Relaxed structures: F-43m InP(100) on Pnma Sb2S3(100)

8 cells of InP(100) on 3 of Sb2S3(100), with [001] along [001]; the film is strained by −2.2% and −4.7% in the plane and +4.0% along its normal. The learned potential PET-MAD placed the film on the substrate, for up to three pairs of terminations. DFT then relaxed up to 6 Å on each side of the interface, with the rest of the substrate held and the rest of the film rigid, and the same atoms of each slab alone.

The interface (64 In, 64 P, 72 S and 48 Sb atoms), relaxed in r2SCAN+rVV10:
248
Lattice="0 11.2201 0 -11.5166 0 0 0 0 61.44" pbc="T T F"
S -10.566 2.081 6.801
S -6.727 2.081 6.801
S -2.888 2.081 6.801
Sb -8.645 0.428 7.491
Sb -4.806 0.428 7.491
Sb -0.967 0.428 7.491
S -8.645 4.945 7.542
S -4.807 4.945 7.542
S -0.968 4.945 7.542
S -10.561 9.772 8.618
S -6.722 9.772 8.618
S -2.883 9.772 8.618
Sb -10.565 3.829 8.729
Sb -6.726 3.829 8.729
Sb -2.887 3.829 8.729
Sb -8.642 7.598 9.479
Sb -4.803 7.598 9.479
Sb -0.964 7.598 9.479
S -8.642 1.307 9.761
S -4.803 1.307 9.761
S -0.964 1.307 9.761
S -10.562 6.249 10.513
S -6.724 6.249 10.513
S -2.885 6.249 10.513
Sb -10.568 10.801 10.854
Sb -6.729 10.801 10.854
Sb -2.89 10.801 10.854
S -8.643 9.023 11.529
S -4.805 9.023 11.529
S -0.966 9.023 11.529
S -10.557 3.47 12.532
S -6.718 3.47 12.532
S -2.879 3.47 12.532
Sb -8.637 5.224 13.184
Sb -4.799 5.224 13.184
Sb -0.96 5.224 13.184
S -8.637 0.681 13.456
S -4.799 0.681 13.456
S -0.96 0.681 13.456
S -10.557 6.979 14.304
S -6.718 6.979 14.304
S -2.879 6.979 14.304
Sb -10.557 1.948 14.549
Sb -6.718 1.948 14.549
Sb -2.879 1.948 14.549
Sb -8.637 9.272 15.205
Sb -4.799 9.272 15.205
Sb -0.96 9.272 15.205
S -8.637 4.241 15.45
S -4.799 4.241 15.45
S -0.96 4.241 15.45
S -10.557 10.539 16.298
S -6.718 10.539 16.298
S -2.879 10.539 16.298
Sb -10.557 5.997 16.57
Sb -6.718 5.997 16.57
Sb -2.879 5.997 16.57
S -8.637 7.751 17.222
S -4.799 7.751 17.222
S -0.96 7.751 17.222
S -10.557 2.14 18.253
S -6.718 2.14 18.253
S -2.879 2.14 18.253
Sb -8.637 0.387 18.905
Sb -4.799 0.387 18.905
Sb -0.96 0.387 18.905
S -8.637 4.929 19.177
S -4.799 4.929 19.177
S -0.96 4.929 19.177
S -10.557 9.851 20.026
S -6.718 9.851 20.026
S -2.879 9.851 20.026
Sb -10.557 3.662 20.271
Sb -6.718 3.662 20.271
Sb -2.879 3.662 20.271
Sb -8.637 7.558 20.926
Sb -4.799 7.558 20.926
Sb -0.96 7.558 20.926
S -8.637 1.369 21.171
S -4.799 1.369 21.171
S -0.96 1.369 21.171
S -10.557 6.291 22.02
S -6.718 6.291 22.02
S -2.879 6.291 22.02
Sb -10.557 10.834 22.292
Sb -6.718 10.834 22.292
Sb -2.879 10.834 22.292
S -8.637 9.08 22.944
S -4.799 9.08 22.944
S -0.96 9.08 22.944
S -6.82 3.355 23.912
S -10.593 3.447 24.025
S -3.013 3.828 24.05
Sb -8.675 4.933 24.476
Sb -1.181 5.654 24.741
S -4.787 0.651 25.045
S -1.066 0.718 24.973
Sb -4.793 5.8 24.965
S -8.733 0.509 25.091
S -2.912 7.214 25.644
Sb -6.753 1.956 25.945
Sb -2.967 2.167 25.909
Sb -10.626 1.858 26.021
S -10.762 7.198 26.177
S -6.305 7.782 26.154
S -8.677 4.188 26.856
S -1.102 4.447 26.944
S -4.937 4.25 27.003
Sb -9.006 9.189 27.008
Sb -4.979 8.922 27.802
Sb -1.351 9.868 27.863
S -10.593 10.816 28.142
Sb -6.984 5.44 28.219
S -6.959 10.576 28.161
Sb -10.668 5.933 28.266
Sb -2.785 5.656 28.488
S -2.856 0.572 28.653
S -8.9 7.764 29.101
S -0.912 7.261 29.433
P -7.693 0.023 30.013
S -5.035 7.601 29.993
P -7.335 3.939 30.135
P -1.919 3.905 30.065
P -1.909 10.625 30.174
In -9.479 2.905 31.334
In -8.717 9.28 31.321
In -0.101 0.947 31.416
In -5.861 1.048 31.443
In -3.742 2.857 31.468
In -3.473 9.022 31.535
In -1.008 5.688 31.616
In -6.472 5.817 31.619
P -10.553 10.269 32.818
P -10.573 4.705 32.868
P -7.746 7.539 32.906
P -7.755 1.916 32.98
P -1.922 1.856 32.997
P -4.766 4.649 33.012
P -2.042 7.523 32.976
P -4.94 10.402 32.991
In -0.487 8.932 34.447
In -9.163 0.456 34.463
In -3.379 0.476 34.5
In -6.311 3.299 34.502
In -0.51 3.321 34.475
In -9.188 6.105 34.466
In -3.422 6.101 34.538
In -6.287 8.899 34.494
P -10.604 1.893 36.015
P -4.846 1.893 36.015
P -7.725 4.698 36.015
P -1.966 4.698 36.015
P -10.604 7.503 36.015
P -4.846 7.503 36.015
P -7.725 10.308 36.015
P -1.966 10.308 36.015
In -6.285 0.49 37.544
In -0.527 0.49 37.544
In -9.164 3.295 37.544
In -3.406 3.295 37.544
In -6.285 6.1 37.544
In -0.527 6.1 37.544
In -9.164 8.905 37.544
In -3.406 8.905 37.544
P -7.725 1.893 39.074
P -1.966 1.893 39.074
P -10.604 4.698 39.074
P -4.846 4.698 39.074
P -7.725 7.503 39.074
P -1.966 7.503 39.074
P -10.604 10.308 39.074
P -4.846 10.308 39.074
In -9.164 0.49 40.603
In -3.406 0.49 40.603
In -6.285 3.295 40.603
In -0.527 3.295 40.603
In -9.164 6.1 40.603
In -3.406 6.1 40.603
In -6.285 8.905 40.603
In -0.527 8.905 40.603
P -10.604 1.893 42.133
P -4.846 1.893 42.133
P -7.725 4.698 42.133
P -1.966 4.698 42.133
P -10.604 7.503 42.133
P -4.846 7.503 42.133
P -7.725 10.308 42.133
P -1.966 10.308 42.133
In -6.285 0.49 43.663
In -0.527 0.49 43.663
In -9.164 3.295 43.663
In -3.406 3.295 43.663
In -6.285 6.1 43.663
In -0.527 6.1 43.663
In -9.164 8.905 43.663
In -3.406 8.905 43.663
P -7.725 1.893 45.192
P -1.966 1.893 45.192
P -10.604 4.698 45.192
P -4.846 4.698 45.192
P -7.725 7.503 45.192
P -1.966 7.503 45.192
P -10.604 10.308 45.192
P -4.846 10.308 45.192
In -9.164 0.49 46.722
In -3.406 0.49 46.722
In -6.285 3.295 46.722
In -0.527 3.295 46.722
In -9.164 6.1 46.722
In -3.406 6.1 46.722
In -6.285 8.905 46.722
In -0.527 8.905 46.722
P -10.604 1.893 48.251
P -4.846 1.893 48.251
P -7.725 4.698 48.251
P -1.966 4.698 48.251
P -10.604 7.503 48.251
P -4.846 7.503 48.251
P -7.725 10.308 48.251
P -1.966 10.308 48.251
In -6.304 0.485 49.782
In -0.545 0.485 49.782
In -9.153 3.308 49.78
In -3.394 3.308 49.78
In -6.304 6.095 49.782
In -0.545 6.095 49.782
In -9.153 8.918 49.78
In -3.394 8.918 49.78
P -7.729 1.895 51.342
P -1.971 1.895 51.342
P -10.598 4.707 51.319
P -4.84 4.707 51.319
P -7.729 7.505 51.342
P -1.971 7.505 51.342
P -10.598 10.316 51.319
P -4.84 10.316 51.319
In -9.459 0.79 52.821
In -3.701 0.79 52.821
In -5.982 3.005 52.811
In -0.223 3.005 52.811
In -9.459 6.4 52.821
In -3.701 6.4 52.821
In -5.982 8.615 52.811
In -0.223 8.615 52.811
P -10.619 1.884 54.657
P -4.861 1.884 54.657
P -10.619 7.494 54.657
P -4.861 7.494 54.657

The strained slab of F-43m InP(100) alone (64 In and 64 P atoms), relaxed in r2SCAN+rVV10:
128
Lattice="0 11.2201 0 -11.5166 0 0 0 0 38.4" pbc="T T F"
P -7.717 4.05 6.775
P -1.792 3.958 6.896
P -2.549 11.118 6.917
In -0.765 1.615 7.913
In -4.824 0.803 8.018
P -7.496 0.75 8.058
In -9.499 2.832 8.151
In -3.668 3.389 8.511
In -0.871 5.433 8.647
In -7.039 5.566 8.557
In -2.7 9.445 8.739
In -8.707 9.803 8.938
P -10.912 10.582 9.845
P -1.832 7.407 9.928
P -7.784 7.619 9.901
P -7.85 1.813 9.979
P -10.445 4.571 9.968
P -5.038 4.891 9.996
P -4.746 10.289 9.986
P -2.068 2.045 10.098
In -9.293 0.424 11.534
In -6.293 3.241 11.475
In -0.5 3.332 11.54
In -9.178 6.142 11.505
In -3.419 6.14 11.511
In -6.244 8.913 11.505
In -0.423 8.95 11.491
In -3.376 0.504 11.555
P -10.607 1.895 13.054
P -4.849 1.895 13.054
P -7.728 4.7 13.054
P -1.97 4.7 13.054
P -10.607 7.505 13.054
P -4.849 7.505 13.054
P -7.728 10.31 13.054
P -1.97 10.31 13.054
In -6.288 0.492 14.583
In -0.53 0.492 14.583
In -9.168 3.297 14.583
In -3.409 3.297 14.583
In -6.288 6.102 14.583
In -0.53 6.102 14.583
In -9.168 8.907 14.583
In -3.409 8.907 14.583
P -7.728 1.895 16.113
P -1.97 1.895 16.113
P -10.607 4.7 16.113
P -4.849 4.7 16.113
P -7.728 7.505 16.113
P -1.97 7.505 16.113
P -10.607 10.31 16.113
P -4.849 10.31 16.113
In -9.168 0.492 17.643
In -3.409 0.492 17.643
In -6.288 3.297 17.643
In -0.53 3.297 17.643
In -9.168 6.102 17.643
In -3.409 6.102 17.643
In -6.288 8.907 17.643
In -0.53 8.907 17.643
P -10.607 1.895 19.172
P -4.849 1.895 19.172
P -7.728 4.7 19.172
P -1.97 4.7 19.172
P -10.607 7.505 19.172
P -4.849 7.505 19.172
P -7.728 10.31 19.172
P -1.97 10.31 19.172
In -6.288 0.492 20.702
In -0.53 0.492 20.702
In -9.168 3.297 20.702
In -3.409 3.297 20.702
In -6.288 6.102 20.702
In -0.53 6.102 20.702
In -9.168 8.907 20.702
In -3.409 8.907 20.702
P -7.728 1.895 22.231
P -1.97 1.895 22.231
P -10.607 4.7 22.231
P -4.849 4.7 22.231
P -7.728 7.505 22.231
P -1.97 7.505 22.231
P -10.607 10.31 22.231
P -4.849 10.31 22.231
In -9.168 0.492 23.761
In -3.409 0.492 23.761
In -6.288 3.297 23.761
In -0.53 3.297 23.761
In -9.168 6.102 23.761
In -3.409 6.102 23.761
In -6.288 8.907 23.761
In -0.53 8.907 23.761
P -10.607 1.895 25.291
P -4.849 1.895 25.291
P -7.728 4.7 25.291
P -1.97 4.7 25.291
P -10.607 7.505 25.291
P -4.849 7.505 25.291
P -7.728 10.31 25.291
P -1.97 10.31 25.291
In -6.307 0.487 26.822
In -0.549 0.487 26.822
In -9.156 3.31 26.82
In -3.397 3.31 26.82
In -6.307 6.097 26.822
In -0.549 6.097 26.822
In -9.156 8.92 26.82
In -3.397 8.92 26.82
P -7.732 1.897 28.381
P -1.974 1.897 28.381
P -10.601 4.708 28.358
P -4.843 4.708 28.358
P -7.732 7.507 28.381
P -1.974 7.507 28.381
P -10.601 10.318 28.358
P -4.843 10.318 28.358
In -5.985 3.006 29.85
In -0.227 3.006 29.85
In -5.985 8.617 29.85
In -0.227 8.617 29.85
In -9.463 0.792 29.86
In -3.704 0.792 29.86
In -9.463 6.402 29.86
In -3.704 6.402 29.86
P -10.623 1.886 31.695
P -4.864 1.886 31.695
P -10.623 7.496 31.695
P -4.864 7.496 31.695

The interface (64 In, 64 P, 72 S and 48 Sb atoms), relaxed in r2SCAN+rVV10:
248
Lattice="0 11.2201 0 -11.5166 0 0 0 0 60.48" pbc="T T F"
S -10.566 2.081 7.111
S -6.727 2.081 7.111
S -2.888 2.081 7.111
Sb -8.645 0.428 7.8
Sb -4.806 0.428 7.8
Sb -0.967 0.428 7.8
S -8.645 4.945 7.851
S -4.807 4.945 7.851
S -0.968 4.945 7.851
S -10.561 9.772 8.927
S -6.722 9.772 8.927
S -2.883 9.772 8.927
Sb -10.565 3.829 9.038
Sb -6.726 3.829 9.038
Sb -2.887 3.829 9.038
Sb -8.642 7.598 9.788
Sb -4.803 7.598 9.788
Sb -0.964 7.598 9.788
S -8.642 1.307 10.07
S -4.803 1.307 10.07
S -0.964 1.307 10.07
S -10.562 6.249 10.822
S -6.724 6.249 10.822
S -2.885 6.249 10.822
Sb -10.568 10.801 11.163
Sb -6.729 10.801 11.163
Sb -2.89 10.801 11.163
S -8.643 9.023 11.839
S -4.805 9.023 11.839
S -0.966 9.023 11.839
S -10.557 3.47 12.841
S -6.718 3.47 12.841
S -2.879 3.47 12.841
Sb -8.637 5.224 13.493
Sb -4.799 5.224 13.493
Sb -0.96 5.224 13.493
S -8.637 0.681 13.765
S -4.799 0.681 13.765
S -0.96 0.681 13.765
S -10.557 6.979 14.614
S -6.718 6.979 14.614
S -2.879 6.979 14.614
Sb -10.557 1.948 14.858
Sb -6.718 1.948 14.858
Sb -2.879 1.948 14.858
Sb -8.637 9.272 15.514
Sb -4.799 9.272 15.514
Sb -0.96 9.272 15.514
S -8.637 4.241 15.759
S -4.799 4.241 15.759
S -0.96 4.241 15.759
S -10.557 10.539 16.608
S -6.718 10.539 16.608
S -2.879 10.539 16.608
Sb -10.557 5.997 16.879
Sb -6.718 5.997 16.879
Sb -2.879 5.997 16.879
S -8.637 7.751 17.532
S -4.799 7.751 17.532
S -0.96 7.751 17.532
S -10.557 2.14 18.563
S -6.718 2.14 18.563
S -2.879 2.14 18.563
Sb -8.637 0.387 19.215
Sb -4.799 0.387 19.215
Sb -0.96 0.387 19.215
S -8.637 4.929 19.487
S -4.799 4.929 19.487
S -0.96 4.929 19.487
S -10.557 9.851 20.335
S -6.718 9.851 20.335
S -2.879 9.851 20.335
Sb -10.557 3.662 20.58
Sb -6.718 3.662 20.58
Sb -2.879 3.662 20.58
Sb -8.637 7.558 21.236
Sb -4.799 7.558 21.236
Sb -0.96 7.558 21.236
S -8.637 1.369 21.481
S -4.799 1.369 21.481
S -0.96 1.369 21.481
S -10.557 6.291 22.329
S -6.718 6.291 22.329
S -2.879 6.291 22.329
Sb -10.557 10.834 22.601
Sb -6.718 10.834 22.601
Sb -2.879 10.834 22.601
S -8.637 9.08 23.253
S -4.799 9.08 23.253
S -0.96 9.08 23.253
S -6.821 3.481 24.299
S -2.79 3.493 24.305
S -10.496 3.464 24.376
Sb -4.764 5.257 24.911
Sb -8.649 5.301 25.035
Sb -0.931 5.251 25.008
S -0.903 0.745 25.234
S -4.813 0.806 25.203
S -8.636 0.638 25.334
S -2.905 6.916 25.914
S -6.674 6.984 26.05
S -10.513 7 26.204
Sb -2.888 1.996 26.344
Sb -6.704 2.079 26.317
Sb -10.521 1.997 26.384
Sb -0.935 9.531 26.727
Sb -4.781 9.391 26.768
Sb -8.651 9.435 27.009
S -4.819 4.173 27.139
S -8.619 4.329 27.332
S -0.902 4.25 27.29
S -2.865 10.614 27.895
S -10.627 10.514 28.178
S -6.639 10.505 28.207
Sb -2.942 6.039 28.284
Sb -6.65 6.118 28.361
Sb -10.556 6.049 28.506
S -1.117 7.791 28.698
S -4.688 7.873 28.758
S -8.55 7.769 29.014
In -7.038 9.274 30.796
In -1.114 9.104 31.011
In -6.956 3.514 31.168
In -1.216 3.587 31.167
P -11.091 1.877 31.432
P -5.211 1.911 31.457
P -8.674 5.159 31.474
P -2.85 5.32 31.487
P -2.839 10.749 31.465
P -8.644 10.956 31.533
P -5.473 7.552 31.623
P -10.906 7.524 31.674
In -6.913 0.744 33.114
In -1.26 0.727 33.095
In -9.877 3.487 33.078
In -4.11 3.609 33.083
In -4.085 9.158 33.068
In -9.767 9.291 33.132
In -7.078 6.401 33.169
In -1.141 6.423 33.176
P -8.377 2.168 34.638
P -2.654 2.205 34.625
P -5.557 4.986 34.638
P -11.259 4.927 34.651
P -8.44 7.827 34.702
P -2.649 7.791 34.656
P -11.304 10.606 34.655
P -5.497 10.56 34.651
In -9.844 0.772 36.178
In -4.086 0.772 36.178
In -6.965 3.577 36.178
In -1.207 3.577 36.178
In -9.844 6.382 36.178
In -4.086 6.382 36.178
In -6.965 9.187 36.178
In -1.207 9.187 36.178
P -11.284 2.174 37.708
P -5.526 2.174 37.708
P -8.405 4.979 37.708
P -2.646 4.979 37.708
P -11.284 7.784 37.708
P -5.526 7.784 37.708
P -8.405 10.589 37.708
P -2.646 10.589 37.708
In -6.965 0.772 39.238
In -1.207 0.772 39.238
In -9.844 3.577 39.238
In -4.086 3.577 39.238
In -6.965 6.382 39.238
In -1.207 6.382 39.238
In -9.844 9.187 39.238
In -4.086 9.187 39.238
P -8.405 2.174 40.767
P -2.646 2.174 40.767
P -11.284 4.979 40.767
P -5.526 4.979 40.767
P -8.405 7.784 40.767
P -2.646 7.784 40.767
P -11.284 10.589 40.767
P -5.526 10.589 40.767
In -9.844 0.772 42.297
In -4.086 0.772 42.297
In -6.965 3.577 42.297
In -1.207 3.577 42.297
In -9.844 6.382 42.297
In -4.086 6.382 42.297
In -6.965 9.187 42.297
In -1.207 9.187 42.297
P -11.284 2.174 43.826
P -5.526 2.174 43.826
P -8.405 4.979 43.826
P -2.646 4.979 43.826
P -11.284 7.784 43.826
P -5.526 7.784 43.826
P -8.405 10.589 43.826
P -2.646 10.589 43.826
In -6.965 0.772 45.356
In -1.207 0.772 45.356
In -9.844 3.577 45.356
In -4.086 3.577 45.356
In -6.965 6.382 45.356
In -1.207 6.382 45.356
In -9.844 9.187 45.356
In -4.086 9.187 45.356
P -8.405 2.174 46.885
P -2.646 2.174 46.885
P -11.284 4.979 46.885
P -5.526 4.979 46.885
P -8.405 7.784 46.885
P -2.646 7.784 46.885
P -11.284 10.589 46.885
P -5.526 10.589 46.885
In -9.844 0.772 48.415
In -4.086 0.772 48.415
In -6.965 3.577 48.415
In -1.207 3.577 48.415
In -9.844 6.382 48.415
In -4.086 6.382 48.415
In -6.965 9.187 48.415
In -1.207 9.187 48.415
P -11.28 2.162 49.933
P -5.522 2.162 49.933
P -8.403 4.992 49.935
P -2.645 4.992 49.935
P -11.28 7.772 49.933
P -5.522 7.772 49.933
P -8.403 10.602 49.935
P -2.645 10.602 49.935
In -6.967 0.778 51.493
In -1.209 0.778 51.493
In -9.846 3.58 51.466
In -4.088 3.58 51.466
In -6.967 6.388 51.493
In -1.209 6.388 51.493
In -9.846 9.19 51.466
In -4.088 9.19 51.466
P -8.149 2.452 53.087
P -2.391 2.452 53.087
P -5.772 4.72 53.084
P -0.014 4.72 53.084
P -8.149 8.062 53.087
P -2.391 8.062 53.087
P -5.772 10.33 53.084
P -0.014 10.33 53.084
In -9.836 0.778 53.364
In -4.077 0.778 53.364
In -9.836 6.388 53.364
In -4.077 6.388 53.364

The strained slab of F-43m InP(100) alone (64 In and 64 P atoms), relaxed in r2SCAN+rVV10:
128
Lattice="0 11.2201 0 -11.5166 0 0 0 0 35.84" pbc="T T F"
In -6.955 3.58 6.819
In -1.196 3.581 6.82
In -6.955 9.19 6.82
In -1.196 9.191 6.819
P -11.03 1.918 7.124
P -5.272 1.917 7.124
P -8.636 5.244 7.124
P -2.878 5.245 7.124
P -11.031 7.528 7.123
P -5.272 7.527 7.124
P -8.637 10.854 7.124
P -2.878 10.855 7.124
In -6.954 0.775 8.749
In -1.196 0.776 8.749
In -9.834 3.582 8.723
In -4.075 3.582 8.722
In -6.955 6.385 8.75
In -1.196 6.387 8.749
In -9.834 9.191 8.722
In -4.076 9.192 8.722
P -8.393 2.189 10.274
P -2.635 2.19 10.274
P -11.274 4.973 10.275
P -5.515 4.973 10.275
P -8.393 7.8 10.274
P -2.636 7.8 10.274
P -11.274 10.583 10.275
P -5.516 10.583 10.275
In -9.834 0.776 11.8
In -4.075 0.776 11.8
In -6.955 3.581 11.8
In -1.196 3.581 11.8
In -9.834 6.386 11.8
In -4.075 6.386 11.8
In -6.955 9.191 11.8
In -1.196 9.191 11.8
P -11.273 2.179 13.329
P -5.515 2.179 13.329
P -8.394 4.984 13.329
P -2.636 4.984 13.329
P -11.273 7.789 13.329
P -5.515 7.789 13.329
P -8.394 10.594 13.329
P -2.636 10.594 13.329
In -6.955 0.776 14.859
In -1.196 0.776 14.859
In -9.834 3.581 14.859
In -4.075 3.581 14.859
In -6.955 6.386 14.859
In -1.196 6.386 14.859
In -9.834 9.191 14.859
In -4.075 9.191 14.859
P -8.394 2.179 16.388
P -2.636 2.179 16.388
P -11.273 4.984 16.388
P -5.515 4.984 16.388
P -8.394 7.789 16.388
P -2.636 7.789 16.388
P -11.273 10.594 16.388
P -5.515 10.594 16.388
In -9.834 0.776 17.918
In -4.075 0.776 17.918
In -6.955 3.581 17.918
In -1.196 3.581 17.918
In -9.834 6.386 17.918
In -4.075 6.386 17.918
In -6.955 9.191 17.918
In -1.196 9.191 17.918
P -11.273 2.179 19.448
P -5.515 2.179 19.448
P -8.394 4.984 19.448
P -2.636 4.984 19.448
P -11.273 7.789 19.448
P -5.515 7.789 19.448
P -8.394 10.594 19.448
P -2.636 10.594 19.448
In -6.955 0.776 20.977
In -1.196 0.776 20.977
In -9.834 3.581 20.977
In -4.075 3.581 20.977
In -6.955 6.386 20.977
In -1.196 6.386 20.977
In -9.834 9.191 20.977
In -4.075 9.191 20.977
P -8.394 2.179 22.507
P -2.636 2.179 22.507
P -11.273 4.984 22.507
P -5.515 4.984 22.507
P -8.394 7.789 22.507
P -2.636 7.789 22.507
P -11.273 10.594 22.507
P -5.515 10.594 22.507
In -9.834 0.776 24.036
In -4.075 0.776 24.036
In -6.955 3.581 24.036
In -1.196 3.581 24.036
In -9.834 6.386 24.036
In -4.075 6.386 24.036
In -6.955 9.191 24.036
In -1.196 9.191 24.036
P -11.27 2.167 25.554
P -5.512 2.167 25.554
P -8.392 4.996 25.556
P -2.634 4.996 25.556
P -11.27 7.777 25.554
P -5.512 7.777 25.554
P -8.392 10.607 25.556
P -2.634 10.607 25.556
In -6.957 0.783 27.114
In -1.198 0.783 27.114
In -9.836 3.585 27.087
In -4.077 3.585 27.087
In -6.957 6.393 27.114
In -1.198 6.393 27.114
In -9.836 9.195 27.087
In -4.077 9.195 27.087
P -8.139 2.457 28.708
P -2.38 2.457 28.708
P -5.761 4.725 28.706
P -0.003 4.725 28.706
P -8.139 8.067 28.708
P -2.38 8.067 28.708
P -5.761 10.335 28.706
P -0.003 10.335 28.706
In -9.825 0.783 28.985
In -4.067 0.783 28.985
In -9.825 6.393 28.985
In -4.067 6.393 28.985
